Crystal record: Mg4Au4AlGa3 (P-43m)

This crystal was derived from MgAuIn (F-43m; itself a constructed crystal) by replacing In by Ga, then replacing 25% of the Ga by Al in an ordered pattern.

Structure relaxed by r2SCAN in our DFT code. Relaxed separately: the hybrid HSE06 (our DFT code), PBEsol (our DFT code) and the machine-learned potential PET-OMAD-S.

Computing times, on virtual CPUs of a shared AMD EPYC server
Method | k-points | One run
r2SCAN (our DFT code) | 6×6×6 | 70 s on 1 CPU
PBEsol (our DFT code) | 6×6×6 | 36 s on 1 CPU
SCAN (VASP) | 6×6×6 | not given
HSE06 (our DFT code) | 6×6×6 | 49 s on 12 CPUs
PET-OMAD-S | n/a | under 1 s on 1 CPU
One run is the wall time to compute the 12-atom cell from scratch, at fixed geometry with those k-points, plus any analysis of its bands, orbitals and charges, which differs between methods.

HSE06 tends to make a metal's bands too wide and its moments too large, so a GGA is often nearer to measurement. The density of states is a broadened average over interpolated bands, and can be 20% or more from the value at the Fermi level itself.

Property | Method and value
Formation energy (eV/atom) | r2SCAN gives −0.434, HSE06 gives −0.395, PBEsol gives −0.405, PET-OMAD-S gives −0.404
Volume per atom (Å³) | r2SCAN gives 19.80, HSE06 gives 20.08, PBEsol gives 19.67, PET-OMAD-S gives 19.67
Bulk modulus (GPa) | HSE06 gives 76, PBEsol gives 79, PET-OMAD-S gives 73
Density of states within 0.4 eV of E_F (states/eV per atom) | r2SCAN gives 0.37, HSE06 gives 0.33, PBEsol gives 0.38

It has no band gap in r2SCAN. It has none in HSE06 either.

At 0 K, r2SCAN finds no imaginary vibration at the zone centre.

data_Mg4Au4AlGa3
_symmetry_space_group_name_H-M 'P-43m'
_symmetry_Int_Tables_number 215
_cell_length_a 6.194
_cell_length_b 6.194
_cell_length_c 6.194
_cell_angle_alpha 90
_cell_angle_beta 90
_cell_angle_gamma 90
loop_
_atom_site_label
_atom_site_fract_x
_atom_site_fract_y
_atom_site_fract_z
Mg1 0 0 0
Mg2 0 0.5 0.5
Al1 0.5 0.5 0.5
Ga1 0 0 0.5
Au1 0.2529 0.2529 0.7471